Relaxed crystal structures

TlNi2RhS4 (Fmm2), relaxed in PBEsol:
{"group": "Fmm2", "cell": {"a": 5.607, "b": 9.556, "c": 13.17}, "sites": [["Tl", "4a", 0, 0, 0.17], ["Rh", "4a", 0, 0, 0.5024], ["Ni", "8b", 0.25, 0.25, 0.0027], ["S", "8c", 0, 0.3205, 0.1198], ["S", "8c", 0, 0.3203, 0.8888]]}

SrNi3S4 (I-42m), relaxed in PBEsol:
{"group": "I-42m", "cell": {"a": 5.718, "c": 8.721}, "sites": [["Sr", "2a", 0, 0, 0], ["Ni", "2b", 0, 0, 0.5], ["Ni", "4d", 0, 0.5, 0.25], ["S", "8i", 0.1899, 0.1899, 0.3276]]}

Ni2SiS3 (Imm2), relaxed in PBEsol:
{"group": "Imm2", "cell": {"a": 10.304, "b": 3.49, "c": 5.233}, "sites": [["Si", "2a", 0, 0, 0], ["Ni", "4c", 0.3469, 0, 0.0473], ["S", "2b", 0, 0.5, 0.2669], ["S", "4c", 0.3226, 0.5, 0.2893]]}
